Relaxed structures from a DFT study of an O vacancy near the interface of orthorhombic Hf0.5Zr0.5O2(100) on amorphous SiO2

They can include metastable forms and reference structures, such as a clean host or a free molecule. Learned potentials proposed many of the starting structures, and made any amorphous part.

A reaction's end (H2Hf25O173Si37Zr25), relaxed in r2SCAN:
262
Lattice="11.3069 0 0 0.0483 11.343 0 0 0 25.8547" pbc="T T T"
O 9.684 7.994 -0.002
O 11.183 10.274 0.027
O 6.727 1.07 0.154
O 2.874 6.008 0.156
O 4.943 7.652 0.22
O 7.262 8.841 0.244
O 9.303 1.883 0.275
O 0.342 6.782 0.309
O 4.874 4.117 0.393
O 2.442 10.919 0.365
Zr 2.419 1.844 0.949
Zr 9.111 4.124 0.937
Hf 1.091 4.975 0.939
Hf 3.554 9.3 1.05
Zr 11.294 8.609 1.183
Zr 4.643 5.84 1.291
Zr 6.831 10.695 1.267
Hf 10.463 0.614 1.43
Hf 5.908 2.78 1.352
Hf 8.23 7.401 1.391
O 8.797 10.741 1.733
O 4.251 1.596 1.77
O 10.916 3.686 1.815
O 6.596 6.197 1.845
O 1.862 8.445 1.871
O 7.688 3.322 2.419
O 2.026 3.415 2.435
O 5.317 10.087 2.397
O 0.937 1.092 2.454
O 8.898 5.612 2.573
O 4.162 7.918 2.65
O 9.912 7.929 2.552
O 6.483 1.024 2.739
O 3.205 5.588 2.659
O 11.038 10.238 2.68
O 0.701 6.126 2.926
O 5.287 4.034 2.995
O 7.484 8.679 2.956
O 3.01 10.727 3.021
O 9.786 1.622 3.101
Zr 4.596 0.514 3.616
Zr 0.262 2.857 3.612
Zr 7.062 5.12 3.643
Zr 2.424 7.332 3.616
Zr 9.27 9.701 3.716
Hf 7.948 1.819 4.013
Hf 3.427 4.085 4.018
Hf 10.309 6.305 4.008
Hf 5.65 8.595 3.954
Hf 1.258 10.889 3.978
O 3.494 1.994 4.451
O 10.331 4.244 4.504
O 5.822 6.536 4.458
O 1.241 8.797 4.489
O 8.094 11.105 4.522
O 0.507 1.288 5.026
O 7.294 3.562 5.049
O 5.066 10.343 5.027
O 2.753 5.82 5.124
O 9.572 8.097 5.051
O 1.677 3.561 5.231
O 8.47 5.836 5.212
O 6.181 1.301 5.33
O 3.942 8.089 5.254
O 10.713 10.387 5.267
O 4.686 4.26 5.711
O 0.185 6.524 5.714
O 6.964 8.815 5.666
O 2.475 11.086 5.712
O 9.168 2.022 5.751
Zr 2.304 1.81 6.292
Zr 9.111 4.091 6.293
Zr 4.577 6.356 6.282
Zr 0.079 8.634 6.269
Zr 6.855 10.896 6.287
Hf 10.368 0.638 6.604
Hf 8.126 7.433 6.587
Hf 3.656 9.687 6.609
Hf 5.856 2.888 6.655
Hf 1.366 5.136 6.665
O 6.436 6.237 7.104
O 1.933 8.564 7.123
O 4.139 1.746 7.182
O 10.948 3.984 7.166
O 8.679 10.848 7.182
O 0.822 1.133 7.596
O 9.893 7.966 7.643
O 7.619 3.449 7.705
O 3.153 5.662 7.698
O 5.409 10.24 7.663
O 8.787 5.697 7.84
O 11.037 10.223 7.823
O 1.993 3.399 7.945
O 4.287 7.99 7.86
O 6.531 1.158 7.978
O 0.755 6.274 8.344
O 7.519 8.58 8.32
O 9.756 1.773 8.411
O 5.244 3.955 8.426
O 3.071 10.826 8.371
Zr 6.951 5.235 8.917
Zr 2.514 7.442 8.882
Zr 9.225 9.753 8.893
Zr 4.745 0.655 8.969
Zr 0.149 2.889 8.973
Hf 1.224 10.833 9.138
Hf 10.21 6.443 9.182
Hf 7.925 1.963 9.332
Hf 5.71 8.727 9.291
Hf 3.424 4.049 9.351
O 1.213 8.778 9.642
O 5.705 6.635 9.679
O 10.292 4.372 9.833
O 8.318 0.016 10.017
O 3.529 1.985 9.991
O 0.632 1.214 10.106
O 9.62 8.174 10.232
O 2.736 5.837 10.263
O 5.163 10.483 10.27
O 7.365 3.692 10.409
O 8.396 6.014 10.392
O 10.721 10.397 10.36
O 3.901 8.225 10.54
O 6.185 1.478 10.633
O 1.599 3.561 10.638
O 7.073 9.017 10.922
O 4.697 4.322 11.046
O 11.318 6.567 11.018
O 2.262 10.848 11.113
Zr 2.171 1.567 11.518
Zr 9.068 4.315 11.51
Zr 4.467 6.424 11.452
Zr 0.151 8.697 11.451
Hf 9.975 0.466 11.617
Zr 6.753 11.013 11.702
Hf 8.252 7.593 11.83
Hf 1.241 5.289 11.858
Hf 5.924 3.067 12.13
O 6.401 6.432 12.153
O 1.849 8.253 12.289
Hf 3.373 9.535 12.301
O 10.87 4.02 12.522
O 0.254 1.512 12.592
O 8.477 11.251 12.62
O 3.017 5.833 12.84
O 9.901 8.226 12.881
O 10.973 10.382 12.928
O 3.458 0.994 12.969
O 8.786 5.854 13.006
O 5.184 10.414 13.098
O 6.067 1.299 13.162
O 7.449 3.856 13.248
O 4.623 7.786 13.181
O 1.892 3.296 13.272
Si 0.277 2.889 13.413
O 7.298 8.358 13.512
O 4.529 3.44 13.578
Si 6.121 7.301 13.567
Si 4.776 0.519 13.798
O 0.803 5.884 13.779
Si 10.353 9.328 14.011
Si 7.819 5.203 14.158
O 2.728 9.894 14.169
Si 2.283 6.152 14.328
Si 3.158 3.534 14.388
O 6.503 6.091 14.621
O 0.328 8.763 14.802
O 11.055 2.704 14.878
O 9.225 9.622 15.13
O 2.893 4.913 15.181
O 2.55 7.471 15.194
Si 1.897 8.96 15.174
H 7.612 0.27 15.432
O 4.704 0.672 15.421
O 2.842 2.382 15.486
O 8.697 5.003 15.495
H 7.047 0.143 15.894
O 0.385 0.304 15.972
Si 11.09 1.779 16.201
Si 4.076 1.846 16.379
O 9.546 7.366 16.443
O 5.058 3.148 16.539
O 9.539 1.587 16.608
Si 9.236 8.955 16.624
Si 9.424 5.781 16.729
O 1.81 9.566 16.695
O 10.816 5.015 17.052
Si 0.571 10.507 17.144
O 0.569 2.64 17.321
O 7.506 3.077 17.321
O 7.811 9.142 17.427
O 10.474 9.696 17.39
Si 6.043 3.576 17.752
O 3.65 1.415 17.888
Si 8.711 2.172 17.86
Si 11.098 3.816 18.122
O 6.101 5.154 18.149
O 8.643 5.585 18.114
O 0.88 11.339 18.5
O 8.086 0.939 18.681
O 9.746 3.101 18.707
Si 7.093 8.914 18.894
O 5.563 2.74 19.05
Si 7.341 5.808 19.007
O 5.479 9.068 19.177
O 0.682 4.335 19.337
O 7.313 7.379 19.306
Si 4.247 1.852 19.351
O 1.295 6.909 19.685
O 7.812 9.952 19.905
Si 8.457 0.061 19.98
Si 0.329 10.956 19.972
O 4.701 0.53 20.136
O 0.564 9.378 20.072
O 10.082 11.257 20.094
O 3.296 2.665 20.4
O 7.481 5.054 20.422
Si 1.174 5.444 20.369
O 3.098 8.742 20.409
Si 1.565 8.243 20.571
Si 4.706 8.799 20.603
O 2.64 5.107 20.929
O 1.007 0.447 21.13
O 5.088 4.365 21.202
O 7.98 0.876 21.265
O 5.201 7.441 21.343
Si 3.577 3.913 21.433
Si 4.693 0.16 21.718
Si 6.592 4.614 21.695
O 0.186 5.533 21.654
O 5.09 9.937 21.697
O 1.091 7.945 22.097
O 7.228 3.255 22.267
O 3.269 0.403 22.38
Si 7.24 1.659 22.43
O 5.744 1.064 22.549
Si 1.699 0.655 22.559
O 6.51 5.769 22.832
Si 0.461 6.627 22.825
Si 5.471 7.016 22.887
O 3.387 3.678 23.032
O 1.406 2.138 23.143
O 4.094 6.671 23.646
O 10.407 6.783 23.676
O 6.175 8.216 23.741
O 1.22 10.926 23.667
O 8.092 1.39 23.784
O 1.618 6.201 23.855
Si 2.516 2.854 24.128
Si 2.83 6.941 24.658
O 3.312 1.733 24.96
O 2.661 8.473 25.149
Si 5.88 8.678 25.245
Si 7.925 1.905 25.28
Si 10.192 6.449 25.263
Si 1.134 11.104 25.255
O 1.873 3.588 25.48
O 10.686 4.8 25.512
O 7.435 3.409 25.631
O 5.207 10.105 25.622
O 0.59 1.231 25.778
O 8.641 5.904 25.806

A reaction's end (H2Hf25O173Si37Zr25), relaxed in r2SCAN:
262
Lattice="11.3069 0 0 0.0483 11.343 0 0 0 25.8547" pbc="T T T"
O 11.188 10.268 0.018
O 6.731 1.067 0.144
O 2.871 6.006 0.156
O 4.937 7.652 0.22
O 7.259 8.834 0.243
O 9.307 1.88 0.269
O 0.34 6.776 0.307
O 4.877 4.116 0.388
O 2.446 10.919 0.358
Zr 2.422 1.839 0.941
Zr 9.113 4.118 0.933
Hf 1.091 4.971 0.935
Hf 3.555 9.302 1.056
Zr 11.3 8.604 1.175
Hf 5.91 2.777 1.344
Zr 4.644 5.839 1.287
Zr 6.836 10.693 1.258
Hf 10.467 0.608 1.42
Hf 8.233 7.397 1.391
O 8.801 10.733 1.725
O 4.255 1.591 1.761
O 10.919 3.684 1.81
O 6.595 6.198 1.847
O 1.864 8.441 1.873
O 0.943 1.085 2.441
O 7.69 3.318 2.412
O 2.03 3.411 2.431
O 5.326 10.078 2.391
O 9.92 7.923 2.549
O 8.899 5.609 2.574
O 6.487 1.016 2.729
O 3.211 5.584 2.659
O 4.165 7.913 2.654
O 11.043 10.232 2.673
O 0.707 6.12 2.925
O 5.291 4.03 2.992
O 7.493 8.669 2.959
O 3.019 10.718 3.004
O 9.79 1.618 3.086
Zr 4.604 0.507 3.608
Zr 0.267 2.853 3.603
Zr 7.066 5.117 3.642
Zr 2.427 7.326 3.618
Zr 9.279 9.69 3.712
Hf 7.953 1.815 4.001
Hf 3.432 4.082 4.014
Hf 10.314 6.301 4.008
Hf 5.657 8.586 3.952
Hf 1.268 10.879 3.965
O 3.505 1.992 4.441
O 10.34 4.242 4.499
O 5.831 6.528 4.468
O 1.253 8.794 4.49
O 8.105 11.099 4.516
O 0.517 1.278 5.004
O 7.296 3.557 5.041
O 5.076 10.334 5.016
O 2.764 5.818 5.127
O 9.577 8.088 5.054
O 1.684 3.558 5.229
O 8.479 5.827 5.222
O 6.188 1.293 5.32
O 3.953 8.084 5.259
O 10.722 10.373 5.26
O 9.182 2.025 5.716
O 4.69 4.259 5.712
O 0.197 6.524 5.71
O 6.972 8.803 5.666
O 2.493 11.085 5.693
Zr 2.313 1.805 6.281
Zr 9.123 4.084 6.287
Zr 4.59 6.355 6.289
Zr 0.082 8.627 6.272
Zr 6.863 10.88 6.274
Hf 10.379 0.637 6.576
Hf 5.858 2.887 6.639
Hf 8.136 7.426 6.604
Hf 3.66 9.685 6.605
Hf 1.379 5.141 6.666
O 6.447 6.226 7.131
O 1.937 8.568 7.124
O 4.146 1.75 7.176
O 10.959 4.002 7.16
O 8.682 10.86 7.186
O 0.831 1.128 7.563
O 5.411 10.238 7.65
O 7.628 3.436 7.691
O 3.166 5.658 7.704
O 9.902 7.961 7.651
O 11.039 10.226 7.826
O 6.532 1.15 7.95
O 1.997 3.401 7.948
O 8.789 5.688 7.863
O 4.288 7.985 7.861
O 9.772 1.784 8.316
O 0.764 6.279 8.346
O 7.532 8.597 8.313
O 5.272 3.942 8.434
O 3.073 10.836 8.362
Zr 6.966 5.21 8.941
Zr 2.509 7.455 8.89
Zr 9.248 9.768 8.901
Zr 4.748 0.655 8.964
Zr 0.161 2.904 8.957
Hf 1.225 10.852 9.138
Hf 7.944 1.906 9.244
Hf 10.22 6.431 9.209
Hf 3.435 4.061 9.349
Hf 5.719 8.718 9.277
O 1.205 8.797 9.645
O 5.733 6.63 9.682
O 10.342 4.392 9.86
O 8.297 0.016 10.019
O 3.575 2.003 9.995
O 0.726 1.262 10.056
O 9.618 8.187 10.239
O 2.759 5.85 10.262
O 5.152 10.469 10.251
O 7.47 3.578 10.442
O 8.412 5.968 10.437
O 10.718 10.472 10.39
O 3.9 8.225 10.539
O 6.199 1.456 10.617
H 9.559 2.197 10.59
O 1.65 3.584 10.641
O 7.059 8.99 10.908
O 4.742 4.344 11.031
O 0.04 6.607 11.017
O 2.27 10.857 11.113
Zr 2.205 1.582 11.51
Zr 4.483 6.441 11.455
Zr 0.143 8.741 11.451
Zr 9.089 4.229 11.591
Zr 6.719 10.978 11.684
Hf 9.921 0.507 11.753
Hf 1.262 5.315 11.847
Hf 8.259 7.583 11.829
Hf 5.904 3.057 12.135
O 6.408 6.461 12.173
O 1.832 8.28 12.299
Hf 3.36 9.549 12.317
H 9.107 2.323 12.533
O 10.933 4.033 12.492
O 0.304 1.508 12.565
O 8.425 11.138 12.632
O 3.036 5.847 12.844
O 9.906 8.228 12.884
O 3.475 0.979 12.976
O 8.806 5.827 13.017
O 10.935 10.41 12.967
O 5.184 10.406 13.108
O 6.084 1.29 13.155
O 4.62 7.818 13.178
O 1.903 3.287 13.28
O 7.329 3.938 13.265
Si 0.288 2.879 13.401
O 7.311 8.394 13.496
O 4.512 3.425 13.568
Si 6.121 7.354 13.57
Si 4.798 0.519 13.804
O 0.816 5.887 13.773
Si 10.329 9.325 14.029
Si 7.783 5.244 14.171
O 2.717 9.901 14.186
Si 2.291 6.149 14.331
Si 3.153 3.521 14.398
O 6.501 6.171 14.65
O 0.313 8.767 14.81
O 11.061 2.693 14.862
O 9.2 9.623 15.147
O 2.895 4.906 15.184
O 2.544 7.472 15.198
Si 1.884 8.958 15.182
O 4.764 0.683 15.429
O 2.857 2.361 15.493
O 8.655 5.017 15.51
O 0.364 0.293 15.971
Si 11.07 1.771 16.187
Si 4.1 1.843 16.384
O 5.053 3.166 16.548
O 9.53 7.367 16.457
O 9.514 1.586 16.581
Si 9.219 8.955 16.639
Si 9.405 5.78 16.738
O 1.794 9.559 16.705
O 10.797 5.003 17.038
Si 0.555 10.502 17.148
O 0.551 2.63 17.308
O 7.499 3.08 17.318
O 7.793 9.149 17.437
O 10.458 9.694 17.402
Si 8.7 2.165 17.846
Si 6.043 3.588 17.758
O 3.675 1.402 17.889
Si 11.084 3.807 18.111
O 8.649 5.585 18.138
O 6.105 5.164 18.159
O 0.866 11.34 18.501
O 8.08 0.925 18.66
O 9.737 3.086 18.699
Si 7.08 8.917 18.904
Si 7.343 5.814 19.024
O 5.57 2.749 19.056
O 5.464 9.062 19.181
O 0.666 4.332 19.325
O 7.314 7.385 19.32
Si 4.261 1.849 19.353
O 1.275 6.906 19.68
O 7.792 9.96 19.915
Si 8.444 0.066 19.974
Si 0.315 10.955 19.972
O 4.724 0.534 20.144
O 0.551 9.378 20.074
O 10.068 11.255 20.097
O 3.298 2.66 20.394
O 7.478 5.056 20.438
Si 1.16 5.438 20.361
O 3.083 8.733 20.405
Si 1.549 8.238 20.567
Si 4.69 8.791 20.605
O 2.629 5.101 20.913
O 0.996 0.448 21.127
O 7.967 0.903 21.245
O 5.079 4.375 21.198
O 5.189 7.436 21.344
Si 3.569 3.913 21.424
Si 4.694 0.156 21.723
Si 6.579 4.616 21.704
O 0.18 5.522 21.653
O 5.069 9.928 21.701
O 1.079 7.938 22.094
O 7.204 3.255 22.282
O 3.264 0.416 22.367
Si 7.234 1.658 22.432
Si 1.694 0.657 22.552
O 5.748 1.042 22.566
O 6.497 5.768 22.842
Si 0.454 6.618 22.823
Si 5.461 7.017 22.889
O 3.379 3.679 23.023
O 1.399 2.138 23.14
O 4.084 6.675 23.648
O 10.4 6.775 23.672
O 6.168 8.217 23.74
O 1.225 10.922 23.659
O 8.102 1.388 23.776
O 1.611 6.198 23.855
Si 2.511 2.853 24.121
Si 2.821 6.942 24.66
O 3.312 1.732 24.95
O 2.65 8.472 25.154
Si 5.876 8.676 25.244
Si 1.139 11.1 25.247
Si 7.93 1.902 25.272
Si 10.189 6.444 25.261
O 1.873 3.585 25.476
O 10.684 4.795 25.507
O 7.438 3.406 25.624
O 5.207 10.104 25.62
O 0.592 1.226 25.768
O 8.64 5.899 25.807
O 9.684 7.989 25.849

A reaction's end (H2Hf25O173Si37Zr25), relaxed in r2SCAN:
262
Lattice="11.3069 0 0 0.0483 11.343 0 0 0 25.8547" pbc="T T T"
O 11.181 10.275 0.026
O 6.723 1.074 0.158
O 2.874 6.011 0.16
O 4.943 7.652 0.222
O 7.261 8.844 0.246
O 9.3 1.891 0.288
O 0.341 6.784 0.31
O 4.868 4.118 0.397
O 2.44 10.92 0.365
Zr 9.109 4.128 0.943
Hf 1.09 4.977 0.942
Zr 2.415 1.845 0.95
Hf 3.551 9.299 1.049
Zr 11.29 8.61 1.184
Zr 4.64 5.841 1.296
Zr 6.826 10.696 1.268
Hf 10.46 0.614 1.432
Hf 5.902 2.783 1.357
Hf 8.227 7.402 1.391
O 8.793 10.743 1.733
O 4.246 1.597 1.774
O 10.914 3.689 1.819
O 6.595 6.196 1.847
O 1.859 8.447 1.871
O 7.683 3.324 2.424
O 2.022 3.415 2.437
O 5.311 10.087 2.396
O 0.933 1.092 2.456
O 8.895 5.612 2.575
O 4.157 7.916 2.648
O 9.907 7.93 2.552
O 6.478 1.024 2.74
O 3.198 5.588 2.661
O 11.033 10.238 2.68
O 0.696 6.128 2.928
O 5.28 4.036 2.998
O 7.478 8.68 2.956
O 3.005 10.726 3.024
O 9.782 1.622 3.104
Zr 4.591 0.515 3.619
Zr 0.256 2.857 3.614
Zr 7.057 5.12 3.646
Zr 2.419 7.332 3.616
Zr 9.264 9.701 3.717
Hf 7.943 1.819 4.014
Hf 3.419 4.084 4.019
Hf 10.303 6.305 4.01
Hf 5.644 8.595 3.954
Hf 1.253 10.887 3.979
O 3.485 1.992 4.452
O 10.325 4.243 4.507
O 5.814 6.535 4.459
O 1.233 8.796 4.491
O 8.086 11.105 4.521
O 0.499 1.286 5.029
O 5.059 10.341 5.027
O 7.287 3.56 5.051
O 2.744 5.819 5.125
O 9.565 8.095 5.052
O 1.669 3.56 5.234
O 8.464 5.834 5.213
O 6.17 1.3 5.325
O 3.934 8.088 5.252
O 10.706 10.386 5.267
O 4.678 4.259 5.712
O 0.176 6.521 5.718
O 6.957 8.813 5.665
O 2.466 11.085 5.714
O 9.16 2.019 5.754
Zr 2.293 1.808 6.293
Zr 9.104 4.089 6.295
Zr 4.567 6.354 6.282
Zr 0.07 8.633 6.27
Zr 6.846 10.896 6.285
Hf 10.361 0.635 6.605
Hf 8.117 7.431 6.587
Hf 3.646 9.683 6.608
Hf 5.849 2.886 6.653
Hf 1.356 5.134 6.668
O 6.426 6.234 7.103
O 1.923 8.559 7.124
O 4.129 1.744 7.181
O 10.939 3.981 7.17
O 8.673 10.841 7.176
O 0.813 1.13 7.601
O 9.885 7.961 7.644
O 7.61 3.447 7.704
O 3.143 5.658 7.7
O 5.398 10.237 7.658
O 8.778 5.694 7.843
O 11.03 10.22 7.824
O 1.982 3.395 7.949
O 4.275 7.985 7.856
O 6.524 1.154 7.965
O 0.744 6.269 8.35
O 7.509 8.575 8.316
O 9.749 1.77 8.414
O 5.233 3.948 8.426
O 3.06 10.823 8.371
Zr 6.94 5.232 8.918
Zr 2.502 7.438 8.884
Zr 9.215 9.748 8.89
Zr 4.736 0.656 8.963
Zr 0.141 2.885 8.977
Hf 1.215 10.829 9.142
Hf 10.199 6.438 9.187
Hf 7.914 1.958 9.326
Hf 5.697 8.719 9.284
Hf 3.413 4.045 9.352
O 1.2 8.773 9.645
O 5.687 6.627 9.676
O 10.283 4.365 9.842
O 8.296 0.006 9.995
O 3.514 1.978 9.997
O 0.62 1.21 10.113
O 9.61 8.171 10.235
O 2.721 5.831 10.265
O 5.15 10.477 10.257
O 7.355 3.69 10.406
O 8.384 6.011 10.396
O 10.709 10.392 10.359
O 3.888 8.221 10.54
O 6.168 1.476 10.605
O 1.588 3.554 10.648
O 7.05 9 10.912
O 4.688 4.321 11.042
O 11.303 6.56 11.026
O 2.247 10.84 11.118
Zr 2.159 1.559 11.528
Zr 9.054 4.313 11.517
Zr 4.452 6.422 11.453
Zr 0.142 8.692 11.455
Hf 9.966 0.45 11.619
Zr 6.736 11 11.672
Hf 8.241 7.596 11.833
Hf 1.224 5.278 11.864
Hf 5.915 3.063 12.112
O 6.387 6.439 12.153
O 1.837 8.243 12.293
Hf 3.358 9.53 12.311
O 10.851 4.005 12.541
O 0.236 1.503 12.601
O 8.473 11.147 12.578
O 3.006 5.817 12.842
O 9.89 8.23 12.887
O 10.98 10.379 12.931
O 3.453 0.97 12.976
O 8.778 5.86 13.007
O 6.069 1.282 13.126
O 5.182 10.398 13.088
O 7.418 3.882 13.231
O 4.604 7.782 13.183
O 1.881 3.27 13.285
Si 0.261 2.874 13.432
O 7.285 8.36 13.513
O 4.52 3.419 13.564
Si 6.104 7.306 13.566
Si 4.787 0.506 13.786
O 0.794 5.862 13.788
Si 10.345 9.334 14.014
H 8.32 1.355 14.237
Si 7.8 5.215 14.154
O 2.721 9.876 14.18
Si 2.275 6.128 14.333
Si 3.158 3.509 14.388
H 8.491 1.972 14.61
O 6.485 6.099 14.624
O 0.315 8.759 14.809
O 11.058 2.688 14.906
O 9.217 9.648 15.133
O 2.89 4.888 15.181
O 2.536 7.449 15.197
Si 1.886 8.939 15.18
O 4.771 0.666 15.412
O 2.875 2.352 15.489
O 8.68 5.008 15.491
O 0.419 0.298 15.985
Si 11.117 1.767 16.234
Si 4.123 1.83 16.372
O 9.533 7.374 16.43
O 5.097 3.139 16.526
Si 9.234 8.966 16.622
O 9.586 1.539 16.696
Si 9.422 5.787 16.718
O 1.809 9.537 16.705
O 10.815 5.016 17.032
Si 0.582 10.493 17.152
O 0.593 2.652 17.337
O 7.542 3.075 17.322
O 7.808 9.162 17.423
O 10.477 9.694 17.392
Si 6.073 3.574 17.742
O 3.696 1.401 17.881
Si 8.736 2.179 17.904
Si 11.114 3.835 18.12
O 6.121 5.153 18.131
O 8.659 5.598 18.114
O 0.9 11.325 18.507
O 8.071 0.973 18.733
O 9.768 3.127 18.731
Si 7.096 8.925 18.892
O 5.587 2.749 19.045
Si 7.35 5.816 18.997
O 5.484 9.089 19.188
Si 4.275 1.855 19.347
O 0.705 4.373 19.32
O 7.307 7.387 19.29
O 1.329 6.932 19.697
O 7.831 9.948 19.905
Si 8.463 0.061 20.001
Si 0.336 10.962 19.978
O 4.728 0.542 20.147
O 0.559 9.384 20.101
O 10.091 11.276 20.083
O 3.311 2.67 20.386
O 7.487 5.066 20.415
Si 1.195 5.464 20.37
O 3.106 8.782 20.432
Si 1.579 8.263 20.592
Si 4.717 8.82 20.616
O 2.654 5.11 20.935
O 1.012 0.461 21.132
O 5.101 4.36 21.201
O 7.99 0.84 21.309
O 5.202 7.454 21.347
Si 3.588 3.91 21.43
O 0.197 5.547 21.648
Si 4.706 0.175 21.729
Si 6.604 4.617 21.689
O 5.113 9.954 21.712
O 1.108 7.952 22.117
O 7.254 3.257 22.25
O 3.274 0.41 22.378
Si 7.248 1.664 22.443
Si 1.704 0.662 22.561
O 5.744 1.09 22.564
O 6.516 5.77 22.827
Si 0.469 6.63 22.83
Si 5.475 7.016 22.888
O 3.398 3.671 23.029
O 1.41 2.143 23.146
O 4.098 6.667 23.647
O 10.412 6.782 23.677
O 6.179 8.214 23.745
O 1.224 10.931 23.667
O 8.098 1.403 23.798
O 1.622 6.193 23.859
Si 2.522 2.857 24.13
Si 2.834 6.939 24.659
O 3.313 1.734 24.964
O 2.664 8.472 25.147
Si 5.88 8.678 25.247
Si 7.922 1.912 25.293
Si 10.192 6.449 25.264
Si 1.133 11.107 25.256
O 1.876 3.591 25.482
O 10.684 4.801 25.516
O 7.429 3.415 25.641
O 5.206 10.105 25.622
O 0.587 1.232 25.779
O 8.64 5.905 25.806
O 9.683 7.994 25.852
